Relaxed point defects in ZnSnO3 (R3c)

Each is one defect in a periodic cell, named by the atoms that it adds and removes. Nearby atoms may have rearranged, and its site needn't be the most stable one. Unless it was free, the lattice is the bulk crystal's, which may come from another functional.

One interstitial H atom (HO48Sn16Zn16, charge +1), loosely relaxed in r2SCAN:
81
Lattice="-5.2697 -9.1274 0 -10.5394 0 0 -5.2697 -3.0425 -9.3479" pbc="T T T"
Zn -10.534 -3.04 -9.34
Sn -18.427 -10.658 -8.628
Sn -13.171 -10.68 -8.621
Sn -15.806 -6.102 -8.625
Sn -10.542 -6.064 -8.65
O -14.721 -7.588 -7.674
O -9.43 -7.474 -7.691
O -12.318 -6.317 -7.664
O -15.014 -4.491 -7.665
O -9.796 -4.454 -7.653
O -12.14 -3.007 -7.656
O -6.854 -3.032 -7.668
O -14.957 -10.822 -7.649
O -9.68 -10.835 -7.64
O -17.691 -9.03 -7.63
O -7.03 -6.243 -7.635
O -12.33 -9.256 -7.359
Zn -10.351 -9.056 -7.197
Zn -15.8 -9.137 -7.009
Zn -13.137 -4.607 -7.004
Zn -7.921 -4.576 -7.005
Sn -13.173 -7.62 -6.262
Sn -7.875 -7.594 -6.279
Sn -5.254 -3.117 -6.337
Sn -10.55 -3.042 -6.289
H -11.882 -10.079 -6.166
O -11.436 -10.577 -5.359
O -9.002 -9.075 -5.374
O -16.575 -10.54 -5.311
O -14.226 -9.075 -5.287
O -16.647 -7.759 -5.307
O -11.385 -7.747 -5.29
O -13.93 -5.979 -5.31
O -8.657 -5.984 -5.305
O -11.601 -4.511 -5.327
O -6.304 -4.511 -5.3
O -14.055 -3.201 -5.3
O -8.772 -3.229 -5.304
Zn -7.93 -10.637 -4.698
Zn -10.542 -6.054 -4.656
Zn -5.267 -6.078 -4.643
Zn -8.055 -1.56 -4.52
Sn -15.835 -9.114 -3.947
Sn -10.545 -9.071 -3.946
Sn -13.185 -4.562 -3.946
Sn -7.908 -4.576 -3.945
O -12.331 -9.295 -2.988
O -7.085 -9.282 -2.992
O -15.063 -7.496 -2.961
O -9.771 -7.479 -2.956
O -12.141 -6.021 -2.963
O -6.871 -6.027 -2.959
O -9.694 -4.724 -2.96
O -4.433 -4.723 -2.964
O -12.433 -2.927 -2.987
O -7.166 -2.935 -2.962
O -9.522 -1.451 -2.958
O -4.259 -1.449 -3.034
Zn -5.268 -3.026 -2.366
Zn -13.176 -7.6 -2.337
Zn -7.895 -7.6 -2.314
Zn -10.556 -3.041 -2.328
Sn -10.533 -6.084 -1.6
Sn -5.268 -6.086 -1.607
Sn -7.908 -1.509 -1.598
Sn -2.645 -1.52 -1.637
O -8.66 -9.023 -0.651
O -8.959 -2.972 -0.651
O -3.697 -2.984 -0.685
O -11.399 -1.703 -0.65
O -6.118 -1.685 -0.651
O -13.929 -9.011 -0.641
O -11.573 -7.558 -0.644
O -6.306 -7.553 -0.62
O -14.033 -6.246 -0.608
O -8.737 -6.241 -0.588
O -11.293 -4.465 -0.625
O -6.036 -4.51 -0.566
Zn -7.933 -4.52 -0.048
Zn -2.641 -4.547 -0.015
Zn -10.544 -0.025 -0.043

One interstitial H atom (HO48Sn16Zn16, charge -1), relaxed in r2SCAN:
81
Lattice="-5.2697 -9.1274 0 -10.5394 0 0 -5.2697 -3.0425 -9.3479" pbc="T T T"
Zn -7.905 -7.608 -9.319
Sn -18.462 -10.664 -8.639
Sn -15.786 -6.095 -8.639
Sn -10.542 -6.063 -8.64
Sn -13.175 -10.648 -8.435
O -15.203 -10.836 -7.804
O -12.319 -8.795 -7.803
O -6.729 -3.186 -7.801
O -17.718 -9.025 -7.654
O -9.494 -7.524 -7.653
O -7.036 -6.268 -7.652
O -9.693 -10.805 -7.643
O -14.776 -7.558 -7.645
O -12.295 -6.18 -7.628
O -15.013 -4.514 -7.63
O -9.782 -4.456 -7.644
O -12.208 -2.995 -7.629
Zn -15.826 -9.122 -7.017
Zn -10.523 -9.115 -7.014
Zn -13.172 -4.562 -6.981
Zn -7.903 -4.583 -7.016
H -13.176 -10.643 -6.659
Sn -13.15 -7.582 -6.321
Sn -7.903 -7.607 -6.287
Sn -5.258 -3.077 -6.321
Sn -10.572 -3.036 -6.321
O -11.219 -10.561 -5.306
O -16.566 -10.536 -5.305
O -8.926 -9.07 -5.303
O -14.23 -9.004 -5.305
O -16.664 -7.765 -5.305
O -11.376 -7.774 -5.308
O -13.917 -5.988 -5.296
O -8.661 -5.992 -5.303
O -11.572 -4.497 -5.296
O -6.309 -4.52 -5.306
O -8.799 -3.263 -5.308
O -14.032 -3.215 -5.299
Zn -13.172 -10.651 -4.834
Zn -15.801 -6.091 -4.659
Zn -10.544 -6.079 -4.66
Zn -2.643 -1.531 -4.662
Sn -15.813 -9.122 -3.947
Sn -10.53 -9.13 -3.947
Sn -13.174 -4.566 -3.948
Sn -7.909 -4.574 -3.948
O -12.332 -9.292 -3.007
O -15.065 -7.497 -2.954
O -9.78 -7.512 -2.951
O -12.128 -6.024 -2.981
O -9.689 -4.735 -2.955
O -4.421 -4.74 -2.981
O -12.433 -2.929 -2.982
O -7.151 -2.928 -3.007
O -9.502 -1.472 -3.004
O -4.227 -1.463 -2.955
O -7.048 -9.276 -2.949
O -6.886 -6.033 -2.949
Zn -13.167 -7.607 -2.351
Zn -10.544 -3.04 -2.352
Zn -5.273 -3.049 -2.352
Zn -7.907 -7.609 -2.194
Sn -7.904 -1.522 -1.651
Sn -10.534 -6.098 -1.599
Sn -5.281 -6.085 -1.599
Sn -2.627 -1.513 -1.6
O -13.961 -9.039 -0.651
O -11.644 -7.569 -0.707
O -6.001 -4.391 -0.706
O -8.908 -3.01 -0.652
O -11.34 -1.74 -0.705
O -6.114 -1.65 -0.654
O -8.615 -9.019 -0.592
O -6.329 -7.519 -0.59
O -8.768 -6.289 -0.594
O -14.037 -6.24 -0.627
O -11.293 -4.479 -0.626
O -3.652 -2.981 -0.627
Zn -10.526 -9.093 -0.031
Zn -7.879 -4.595 -0.035
Zn -0.041 -0.01 -0.033

One interstitial N atom (NO48Sn16Zn16, charge -3), loosely relaxed in r2SCAN:
81
Lattice="-5.2697 -9.1274 0 -10.5394 0 0 -5.2697 -3.0425 -9.3479" pbc="T T T"
Zn -15.826 -12.132 -9.294
Zn -13.244 -7.567 -9.319
Zn -5.253 -3.026 -9.291
Sn -18.466 -10.649 -8.557
Sn -13.169 -10.641 -8.6
Sn -10.57 -6.107 -8.646
Sn -15.907 -6.008 -8.481
O -7.37 -6.628 -8.048
O -14.781 -4.264 -7.924
O -14.938 -10.811 -7.607
O -9.699 -10.849 -7.553
O -12.479 -9.01 -7.6
O -14.812 -7.533 -7.601
O -12.349 -6.251 -7.617
O -9.78 -4.482 -7.605
O -6.917 -2.969 -7.623
O -12.061 -2.942 -7.607
O -9.73 -7.562 -7.478
O -17.679 -9.207 -7.433
Zn -7.895 -4.735 -7.201
Zn -10.61 -9.23 -6.969
Zn -15.792 -9.136 -6.951
Zn -13.09 -4.524 -7.025
O -6.054 -5.249 -6.694
Sn -7.961 -7.651 -6.376
Sn -13.174 -7.586 -6.256
Sn -5.303 -3.246 -6.257
Sn -10.474 -3.048 -6.24
O -11.301 -10.488 -5.333
O -14.208 -9.052 -5.259
O -16.704 -7.785 -5.292
O -13.92 -5.973 -5.275
O -8.553 -5.966 -5.337
O -11.513 -4.528 -5.278
O -13.904 -3.225 -5.345
O -16.503 -10.573 -5.222
O -8.931 -9.048 -5.243
O -11.434 -7.714 -5.209
O -8.718 -3.176 -5.248
Zn -5.365 -6.009 -4.958
Zn -18.423 -10.637 -4.737
Zn -10.433 -6.081 -4.684
Zn -7.882 -1.511 -4.566
N -5.869 -4.158 -4.483
Sn -10.563 -9.117 -3.951
Sn -15.823 -9.08 -3.91
Sn -13.144 -4.57 -3.941
Sn -7.807 -4.541 -3.917
O -9.791 -7.5 -2.958
O -9.649 -4.747 -3.005
O -12.388 -2.913 -2.955
O -4.263 -1.467 -2.989
O -12.318 -9.273 -2.923
O -7.075 -9.277 -2.945
O -15.061 -7.456 -2.939
O -12.125 -6.041 -2.939
Zn -5.307 -3.135 -2.887
O -9.569 -1.387 -2.866
O -6.954 -6.049 -2.79
O -7.313 -2.838 -2.809
O -4.037 -4.673 -2.518
Zn -13.181 -7.594 -2.3
Zn -7.933 -7.627 -2.29
Zn -10.502 -3.054 -2.264
Sn -10.523 -6.079 -1.615
Sn -5.279 -6.052 -1.595
Sn -2.674 -1.512 -1.627
Sn -7.944 -1.485 -1.497
O -13.92 -8.893 -0.688
O -11.249 -4.428 -0.718
O -8.683 -8.98 -0.646
O -11.575 -7.501 -0.588
O -6.28 -7.542 -0.569
O -8.789 -6.238 -0.562
O -6.089 -4.478 -0.579
O -9.035 -2.977 -0.59
O -3.743 -2.857 -0.604
O -11.474 -1.647 -0.555
O -14.079 -6.239 -0.475
O -6.223 -1.6 -0.45
Zn -13.21 -4.505 -0.407

One interstitial N atom (NO48Sn16Zn16, charge -1), loosely relaxed in r2SCAN:
81
Lattice="-5.2697 -9.1274 0 -10.5394 0 0 -5.2697 -3.0425 -9.3479" pbc="T T T"
Sn -15.831 -6.119 -8.693
Sn -10.54 -6.094 -8.67
Sn -18.465 -10.639 -8.643
Sn -13.176 -10.624 -8.607
O -14.968 -4.55 -7.758
O -9.69 -10.856 -7.651
O -17.719 -9.017 -7.665
O -12.455 -8.964 -7.686
O -14.802 -7.547 -7.68
O -7.089 -6.281 -7.719
O -12.338 -6.241 -7.694
O -9.794 -4.461 -7.661
O -12.087 -2.961 -7.723
O -6.842 -3.007 -7.686
O -14.938 -10.771 -7.606
O -9.569 -7.593 -7.646
Zn -13.07 -4.55 -7.07
Zn -15.838 -9.103 -6.991
Zn -7.919 -4.586 -7.045
Zn -10.595 -9.215 -6.907
Sn -5.187 -3.26 -6.431
Sn -13.189 -7.575 -6.31
Sn -7.958 -7.612 -6.314
Sn -10.541 -3.019 -6.312
O -6.359 -4.68 -5.458
O -13.841 -3.324 -5.5
O -16.613 -10.547 -5.31
N -11.494 -10.197 -5.285
O -14.306 -8.991 -5.332
O -8.939 -9.038 -5.264
O -16.717 -7.784 -5.336
O -11.459 -7.591 -5.266
O -13.957 -5.992 -5.305
O -8.668 -5.969 -5.346
O -11.533 -4.489 -5.326
O -8.766 -3.194 -5.331
O -5.469 -2.257 -4.812
Zn -13.292 -10.591 -4.72
Zn -15.824 -6.136 -4.69
Zn -10.509 -6.01 -4.686
Zn -2.748 -1.561 -4.715
Sn -15.875 -9.108 -3.964
Sn -13.165 -4.564 -3.999
Sn -7.897 -4.545 -4.006
Sn -10.605 -8.984 -3.898
O -15.112 -7.46 -2.987
O -9.771 -7.419 -2.96
O -6.886 -5.997 -2.997
O -9.703 -4.703 -3.016
O -4.434 -4.664 -3.023
O -12.469 -2.888 -3.023
O -9.515 -1.425 -3.014
O -7.043 -9.237 -2.906
O -12.171 -5.98 -2.945
O -7.233 -2.947 -2.945
O -4.238 -1.297 -2.87
O -12.329 -9.178 -2.793
Zn -5.299 -2.929 -2.619
Zn -10.561 -3.014 -2.416
Zn -7.903 -7.567 -2.301
Zn -13.237 -7.535 -2.322
Sn -10.548 -6.049 -1.624
Sn -5.292 -6.018 -1.645
Sn -7.92 -1.504 -1.616
Sn -2.656 -1.495 -1.606
O -14.044 -6.242 -0.669
O -11.331 -4.434 -0.694
O -6.043 -4.441 -0.655
O -8.973 -2.999 -0.698
O -11.394 -1.676 -0.668
O -13.969 -9.016 -0.622
O -8.659 -8.999 -0.585
O -11.564 -7.491 -0.603
O -6.323 -7.49 -0.641
O -8.765 -6.232 -0.646
O -3.659 -2.982 -0.634
O -6.141 -1.679 -0.632
Zn -5.315 -9.089 -0.099
Zn -10.567 -9.117 -0.041
Zn -2.657 -4.564 -0.007
Zn -7.911 -4.545 -0.02

One interstitial N atom (NO48Sn16Zn16, charge +1, atomic moments summing to 1.6 μB), loosely relaxed in r2SCAN:
81
Lattice="-5.2697 -9.1274 0 -10.5394 0 0 -5.2697 -3.0425 -9.3479" pbc="T T T"
Zn -13.208 -7.588 -9.301
Zn -7.902 -7.564 -9.325
Zn -10.556 -3.051 -9.325
Sn -18.412 -10.604 -8.633
Sn -13.196 -10.629 -8.613
Sn -10.569 -6.073 -8.628
Sn -15.816 -6.045 -8.591
O -9.682 -10.64 -7.716
O -7.118 -6.215 -7.696
O -15.036 -4.352 -7.696
O -9.844 -4.423 -7.667
O -14.959 -10.788 -7.603
O -17.678 -8.983 -7.637
O -12.438 -8.999 -7.643
O -14.796 -7.504 -7.595
O -9.496 -7.484 -7.627
O -12.34 -6.239 -7.63
O -12.157 -2.954 -7.633
O -6.863 -2.967 -7.638
Zn -7.99 -4.51 -7.126
Zn -15.809 -9.105 -6.964
Zn -10.555 -8.996 -6.979
Zn -13.169 -4.552 -7.003
Sn -5.163 -2.827 -6.422
Sn -13.173 -7.616 -6.269
Sn -7.886 -7.587 -6.267
Sn -10.555 -3.035 -6.273
O -5.854 -5.343 -5.737
O -16.585 -10.585 -5.272
O -11.289 -10.495 -5.323
O -14.211 -9.077 -5.263
O -8.94 -9.051 -5.297
O -16.66 -7.872 -5.265
O -11.372 -7.764 -5.311
O -8.623 -5.939 -5.291
O -11.575 -4.508 -5.303
N -6.292 -4.277 -5.261
O -14.025 -3.196 -5.33
O -8.748 -3.228 -5.303
O -13.854 -6.019 -5.238
Zn -10.545 -6.084 -4.671
Zn -7.889 -1.538 -4.671
Zn -7.929 -10.636 -4.64
Zn -15.575 -6.434 -4.363
Sn -15.826 -9.235 -3.911
Sn -10.538 -9.104 -3.93
Sn -13.158 -4.556 -3.936
Sn -8.014 -4.567 -3.84
O -12.33 -9.298 -2.972
O -9.778 -7.475 -2.961
O -6.849 -6.019 -2.978
O -4.431 -4.773 -2.98
O -12.452 -2.93 -2.953
O -7.162 -2.945 -2.964
O -4.251 -1.471 -2.983
O -7.074 -9.301 -2.937
O -12.144 -6.034 -2.948
O -9.769 -4.717 -2.937
O -9.506 -1.525 -2.941
O -15.085 -7.606 -2.848
Zn -13.158 -7.614 -2.307
Zn -7.895 -7.6 -2.318
Zn -5.272 -3.06 -2.345
Zn -10.592 -3.042 -2.243
Sn -10.558 -6.085 -1.582
Sn -7.907 -1.516 -1.596
Sn -2.674 -1.516 -1.599
Sn -5.276 -6.071 -1.534
O -3.713 -2.988 -0.653
O -13.912 -8.995 -0.633
O -8.674 -9.017 -0.606
O -11.565 -7.559 -0.627
O -6.331 -7.546 -0.621
O -14.001 -6.211 -0.638
O -8.759 -6.231 -0.626
O -11.284 -4.438 -0.609
O -6.054 -4.447 -0.618
O -8.948 -2.967 -0.603
O -11.414 -1.681 -0.631
O -6.129 -1.681 -0.637
Zn -15.804 -9.125 -0.1

One interstitial N atom (NO48Sn16Zn16, charge +3), loosely relaxed in r2SCAN:
81
Lattice="-5.2697 -9.1274 0 -10.5394 0 0 -5.2697 -3.0425 -9.3479" pbc="T T T"
Zn -21.016 -12.142 -9.304
Zn -15.867 -12.135 -9.305
Zn -18.451 -7.681 -9.306
Sn -18.445 -10.65 -8.712
Sn -13.173 -10.595 -8.576
Sn -15.764 -6.117 -8.575
Sn -10.589 -6.113 -8.577
O -14.965 -10.824 -7.663
O -9.493 -7.55 -7.665
O -7.063 -6.232 -7.679
O -9.774 -4.459 -7.68
O -15.066 -4.447 -7.664
O -6.883 -3 -7.677
O -9.629 -10.825 -7.597
O -17.732 -9.06 -7.61
O -12.379 -8.996 -7.648
O -14.774 -7.6 -7.646
O -12.368 -6.227 -7.648
O -12.161 -2.934 -7.604
Zn -15.824 -9.154 -7.05
Zn -10.509 -9.127 -7.041
Zn -13.191 -4.546 -7.043
Zn -7.909 -4.567 -6.914
Sn -13.175 -7.61 -6.291
Sn -7.917 -7.549 -6.292
Sn -10.484 -3.063 -6.292
Sn -5.319 -3.085 -6.29
Zn -18.449 -10.653 -5.675
O -16.514 -10.536 -5.383
O -8.97 -9.031 -5.377
O -14.049 -3.256 -5.372
O -11.238 -10.561 -5.277
O -14.158 -9.099 -5.32
O -16.703 -7.811 -5.279
O -11.394 -7.714 -5.32
O -13.973 -6.012 -5.323
O -8.677 -5.947 -5.311
O -11.59 -4.451 -5.277
O -6.326 -4.545 -5.309
O -8.718 -3.209 -5.309
Zn -5.306 -6.127 -4.677
Zn -10.556 -6.036 -4.675
Zn -7.856 -1.536 -4.671
Sn -15.756 -9.166 -4.029
Sn -10.536 -9.061 -4.024
Sn -13.236 -4.596 -4.023
Sn -7.906 -4.566 -3.925
N -2.632 -1.52 -3.547
O -12.264 -9.294 -2.976
O -15.095 -7.552 -2.982
O -9.784 -7.499 -2.975
O -6.886 -6.067 -2.976
O -12.169 -5.976 -2.979
O -9.715 -4.699 -2.976
O -4.422 -4.726 -2.974
O -7.118 -2.929 -2.977
O -9.511 -1.467 -2.975
O -7.148 -9.596 -2.926
O -12.642 -2.702 -2.919
O -3.925 -1.388 -2.918
Zn -13.179 -7.608 -2.397
Zn -7.97 -7.549 -2.228
Zn -5.292 -3.133 -2.23
Zn -10.451 -3.02 -2.23
Sn -10.561 -6.057 -1.628
Sn -5.288 -6.121 -1.628
Sn -7.869 -1.522 -1.629
Sn -2.638 -1.527 -1.042
O -13.905 -9.032 -0.667
O -6.348 -7.614 -0.681
O -11.579 -7.53 -0.666
O -14.043 -6.27 -0.669
O -11.323 -4.392 -0.683
O -6.046 -1.695 -0.683
O -8.708 -8.929 -0.606
O -8.773 -6.237 -0.635
O -6.025 -4.482 -0.638
O -3.728 -3.083 -0.606
O -8.923 -2.98 -0.638
O -11.28 -1.69 -0.604
Zn -7.905 -4.565 -0.03

One interstitial N atom (NO48Sn16Zn16, charge -2, atomic moments summing to 0.8 μB), loosely relaxed in r2SCAN:
81
Lattice="-5.2697 -9.1274 0 -10.5394 0 0 -5.2697 -3.0425 -9.3479" pbc="T T T"
Zn -21.057 -12.155 -9.33
Zn -15.821 -12.143 -9.301
Zn -13.245 -7.567 -9.32
Sn -10.567 -6.106 -8.654
Sn -18.456 -10.639 -8.578
Sn -13.169 -10.64 -8.605
Sn -15.891 -5.998 -8.461
O -7.32 -6.526 -7.993
O -14.841 -4.283 -7.866
O -14.94 -10.807 -7.611
O -9.693 -10.819 -7.581
O -12.475 -9.01 -7.601
O -14.815 -7.517 -7.589
O -12.343 -6.247 -7.617
O -9.79 -4.473 -7.621
O -6.901 -2.97 -7.625
O -12.082 -2.942 -7.614
O -17.677 -9.142 -7.504
O -9.672 -7.559 -7.527
Zn -7.911 -4.673 -7.165
Zn -10.597 -9.189 -6.978
Zn -15.798 -9.133 -6.956
Zn -13.097 -4.527 -7.018
O -6.11 -5.23 -6.504
Sn -7.944 -7.63 -6.355
Sn -13.178 -7.584 -6.257
Sn -5.28 -3.165 -6.278
Sn -10.49 -3.046 -6.253
O -11.293 -10.497 -5.333
O -14.213 -9.056 -5.266
O -8.929 -9.048 -5.255
O -16.703 -7.807 -5.286
O -13.918 -5.968 -5.267
O -8.598 -5.977 -5.314
O -11.524 -4.522 -5.286
O -13.922 -3.212 -5.335
O -8.717 -3.189 -5.271
O -16.516 -10.571 -5.241
O -11.426 -7.731 -5.232
Zn -5.329 -6.067 -4.824
Zn -18.426 -10.632 -4.714
Zn -10.476 -6.088 -4.67
N -5.925 -4.164 -4.559
Zn -7.887 -1.51 -4.607
Sn -15.822 -9.107 -3.909
Sn -10.552 -9.115 -3.949
Sn -13.136 -4.56 -3.938
Sn -7.869 -4.563 -3.924
O -15.066 -7.457 -2.96
O -9.789 -7.501 -2.951
O -9.67 -4.737 -2.982
O -4.262 -1.478 -2.996
O -12.325 -9.288 -2.947
O -7.07 -9.292 -2.937
O -6.922 -6.055 -2.851
O -12.129 -6.036 -2.939
O -12.388 -2.924 -2.939
O -9.543 -1.417 -2.887
Zn -5.311 -3.134 -2.823
O -7.259 -2.882 -2.834
O -4.131 -4.678 -2.623
Zn -13.181 -7.6 -2.311
Zn -7.921 -7.626 -2.298
Zn -10.51 -3.05 -2.226
Sn -10.528 -6.082 -1.602
Sn -5.278 -6.059 -1.587
Sn -2.673 -1.525 -1.615
Sn -7.926 -1.494 -1.523
O -13.919 -8.917 -0.683
O -11.24 -4.436 -0.676
O -8.676 -8.996 -0.637
O -11.574 -7.52 -0.601
O -6.286 -7.545 -0.585
O -8.775 -6.241 -0.578
O -6.092 -4.487 -0.581
O -9.014 -2.959 -0.58
O -3.732 -2.908 -0.62
O -11.458 -1.655 -0.554
O -14.056 -6.231 -0.524
O -6.199 -1.615 -0.491
Zn -13.179 -4.513 -0.298

One interstitial N atom (NO48Sn16Zn16, atomic moments summing to 0.8 μB), loosely relaxed in r2SCAN:
81
Lattice="-5.2697 -9.1274 0 -10.5394 0 0 -5.2697 -3.0425 -9.3479" pbc="T T T"
Zn -13.204 -7.577 -9.304
Zn -7.896 -7.564 -9.333
Zn -10.556 -3.034 -9.321
Sn -18.431 -10.613 -8.622
Sn -13.198 -10.623 -8.62
Sn -10.56 -6.075 -8.618
Sn -15.823 -6.034 -8.563
O -9.684 -10.694 -7.666
O -7.156 -6.237 -7.75
O -9.821 -4.427 -7.661
O -15.02 -4.336 -7.732
O -6.879 -2.957 -7.684
O -14.972 -10.78 -7.618
O -17.689 -8.992 -7.641
O -12.438 -8.995 -7.64
O -14.793 -7.504 -7.592
O -9.514 -7.508 -7.624
O -12.339 -6.234 -7.629
O -12.15 -2.962 -7.641
Zn -7.961 -4.504 -7.07
Zn -15.817 -9.103 -6.961
Zn -10.552 -9.04 -6.972
Zn -13.179 -4.549 -6.991
Sn -5.212 -2.901 -6.362
Sn -13.166 -7.613 -6.265
Sn -7.88 -7.575 -6.273
Sn -10.555 -3.038 -6.278
O -5.923 -5.435 -5.781
O -16.586 -10.61 -5.254
O -11.289 -10.463 -5.322
O -14.199 -9.08 -5.26
O -8.936 -9.037 -5.289
O -16.661 -7.944 -5.287
O -11.373 -7.746 -5.297
O -8.644 -5.951 -5.309
O -11.572 -4.51 -5.302
N -6.348 -4.286 -5.31
O -14 -3.199 -5.326
O -8.775 -3.192 -5.302
O -13.847 -6.018 -5.237
Zn -7.933 -10.627 -4.654
Zn -10.531 -6.067 -4.662
Zn -7.88 -1.536 -4.662
Zn -15.607 -6.418 -4.419
Sn -15.821 -9.239 -3.91
Sn -10.539 -9.097 -3.93
Sn -7.935 -4.558 -3.894
Sn -13.162 -4.55 -3.938
O -12.321 -9.279 -2.951
O -9.78 -7.475 -2.955
O -6.855 -6.039 -2.954
O -4.43 -4.759 -2.976
O -4.243 -1.465 -2.985
O -7.068 -9.304 -2.932
O -15.08 -7.583 -2.883
O -12.14 -6.017 -2.939
O -9.707 -4.719 -2.95
O -12.438 -2.941 -2.934
O -7.154 -2.913 -2.946
O -9.504 -1.515 -2.927
Zn -13.161 -7.599 -2.306
Zn -7.898 -7.606 -2.32
Zn -5.268 -3.05 -2.342
Zn -10.567 -3.058 -2.244
Sn -10.543 -6.073 -1.589
Sn -5.281 -6.07 -1.553
Sn -7.904 -1.509 -1.585
Sn -2.663 -1.518 -1.596
O -3.721 -2.989 -0.663
O -13.918 -8.981 -0.641
O -8.682 -9.006 -0.629
O -11.571 -7.539 -0.622
O -6.32 -7.54 -0.618
O -14.013 -6.211 -0.631
O -8.758 -6.222 -0.617
O -11.269 -4.435 -0.611
O -6.051 -4.443 -0.618
O -8.951 -2.961 -0.594
O -11.41 -1.679 -0.626
O -6.128 -1.669 -0.615
Zn -15.811 -9.121 -0.052

One interstitial N atom (NO48Sn16Zn16, charge +2, atomic moments summing to 0.8 μB), loosely relaxed in r2SCAN:
81
Lattice="-5.2697 -9.1274 0 -10.5394 0 0 -5.2697 -3.0425 -9.3479" pbc="T T T"
Zn -10.578 -3.08 -9.339
Sn -13.208 -10.788 -8.704
Sn -18.396 -10.637 -8.66
Sn -15.795 -6.113 -8.654
Sn -10.532 -6.087 -8.643
O -9.645 -10.876 -7.713
O -14.669 -7.593 -7.69
O -9.427 -7.494 -7.675
O -7.014 -6.225 -7.653
O -14.923 -4.543 -7.723
O -9.805 -4.453 -7.662
O -6.814 -3.085 -7.742
O -12.109 -2.993 -7.694
O -14.914 -10.812 -7.623
O -17.669 -9.023 -7.62
O -12.301 -6.35 -7.632
O -12.292 -9.442 -7.14
Zn -10.205 -9.119 -7.08
Zn -15.777 -9.122 -6.998
Zn -13.063 -4.597 -7.024
Zn -7.93 -4.567 -6.996
Sn -5.167 -3.209 -6.434
Sn -7.854 -7.554 -6.288
Sn -10.564 -3.029 -6.291
Sn -13.217 -7.508 -6.176
N -12.35 -10.337 -6.075
O -11.12 -10.496 -5.538
O -16.571 -10.509 -5.312
O -8.958 -9.017 -5.332
O -14.323 -8.941 -5.278
O -16.676 -7.69 -5.273
O -11.402 -7.732 -5.276
O -8.656 -5.951 -5.321
O -13.985 -5.898 -5.286
O -11.625 -4.506 -5.349
O -6.314 -4.46 -5.336
O -14.033 -3.181 -5.319
O -8.838 -3.237 -5.271
Zn -7.929 -10.623 -4.715
Zn -10.537 -6.021 -4.674
Zn -5.306 -6.022 -4.597
Zn -8.252 -1.508 -4.495
Sn -7.923 -4.546 -3.956
Sn -15.897 -9.051 -3.929
Sn -10.509 -9.002 -3.897
Sn -13.189 -4.531 -3.933
O -12.337 -9.301 -3.055
O -7.114 -9.253 -2.967
O -9.745 -7.419 -2.956
O -12.148 -6.013 -2.974
O -6.866 -5.967 -2.953
O -9.701 -4.709 -2.956
O -4.445 -4.683 -2.953
O -12.427 -2.902 -3.005
O -7.181 -2.885 -3.023
O -4.262 -1.43 -3.05
O -15.085 -7.464 -2.933
O -9.561 -1.393 -2.947
Zn -13.186 -7.598 -2.359
Zn -5.291 -2.988 -2.4
Zn -7.876 -7.546 -2.34
Zn -10.555 -3.024 -2.345
Sn -10.539 -6.065 -1.602
Sn -5.259 -6.053 -1.588
Sn -7.906 -1.504 -1.62
Sn -2.648 -1.536 -1.646
O -8.72 -9.066 -0.685
O -13.899 -8.992 -0.686
O -11.552 -7.566 -0.67
O -8.96 -2.979 -0.697
O -3.701 -2.994 -0.687
O -11.388 -1.701 -0.675
O -6.127 -1.727 -0.669
O -6.321 -7.537 -0.621
O -8.731 -6.257 -0.575
O -14.015 -6.227 -0.616
O -11.296 -4.466 -0.622
O -6.056 -4.543 -0.504
Zn -15.789 -9.138 -0.135
Zn -7.955 -4.516 -0.069
Zn -2.636 -4.537 -0.007

One interstitial S atom (O48SSn16Zn16, charge -2), loosely relaxed in r2SCAN:
81
Lattice="-5.2697 -9.1274 0 -10.5394 0 0 -5.2697 -3.0425 -9.3479" pbc="T T T"
Zn -13.232 -7.564 -9.339
Zn -10.558 -3.044 -9.306
Sn -18.436 -10.648 -8.589
Sn -13.18 -10.633 -8.621
Sn -10.564 -6.097 -8.574
Sn -15.923 -6.005 -8.472
O -7.379 -6.57 -8.015
O -14.763 -4.24 -7.998
O -12.478 -8.981 -7.661
O -12.036 -2.97 -7.667
O -14.922 -10.808 -7.591
O -9.677 -10.783 -7.616
O -14.838 -7.508 -7.557
O -12.359 -6.251 -7.634
O -9.768 -4.47 -7.608
O -6.913 -2.959 -7.649
O -17.673 -9.188 -7.47
O -9.719 -7.566 -7.485
Zn -7.879 -4.698 -7.123
Zn -10.627 -9.203 -6.969
Zn -15.796 -9.144 -6.97
Zn -13.087 -4.525 -7.017
O -6.002 -5.177 -6.651
Sn -7.969 -7.663 -6.379
Sn -5.211 -3.138 -6.445
Sn -13.169 -7.614 -6.27
Sn -10.473 -3.048 -6.243
O -11.287 -10.486 -5.395
O -13.839 -3.225 -5.426
O -14.197 -9.071 -5.255
O -16.724 -7.833 -5.311
O -13.863 -5.978 -5.295
O -8.57 -5.98 -5.311
O -11.499 -4.532 -5.285
O -8.697 -3.216 -5.257
O -16.504 -10.578 -5.242
O -8.922 -9.065 -5.243
O -11.423 -7.754 -5.25
Zn -15.804 -6.175 -5.072
Zn -18.417 -10.647 -4.719
Zn -10.484 -6.119 -4.677
Zn -7.849 -1.536 -4.586
S -5.676 -4.104 -4.299
Sn -10.559 -9.141 -3.958
Sn -15.826 -9.107 -3.922
Sn -13.13 -4.56 -3.934
Sn -7.977 -4.582 -3.83
O -12.334 -9.312 -2.96
O -7.074 -9.266 -2.95
O -9.808 -7.499 -2.972
O -15.078 -7.442 -2.993
O -12.119 -6.076 -2.978
O -9.763 -4.74 -2.968
O -12.408 -2.885 -2.974
O -4.274 -1.455 -2.952
O -7.404 -2.857 -2.802
O -9.624 -1.388 -2.833
O -7.002 -6.034 -2.745
Zn -13.189 -7.618 -2.365
O -3.925 -4.698 -2.419
Zn -7.957 -7.634 -2.3
Zn -10.556 -3.044 -2.214
Zn -5.341 -3.007 -2.222
Sn -10.562 -6.096 -1.597
Sn -5.261 -6.071 -1.605
Sn -2.667 -1.488 -1.631
Sn -8.001 -1.48 -1.499
O -8.692 -8.971 -0.652
O -13.92 -8.869 -0.734
O -11.291 -4.439 -0.694
O -11.572 -7.544 -0.608
O -6.285 -7.537 -0.587
O -8.817 -6.221 -0.556
O -6.053 -4.42 -0.634
O -9.056 -2.991 -0.577
O -3.782 -2.83 -0.609
O -11.483 -1.657 -0.561
O -14.092 -6.252 -0.456
O -6.197 -1.664 -0.549
Zn -13.245 -4.504 -0.4
Zn -15.79 -9.114 -0.065
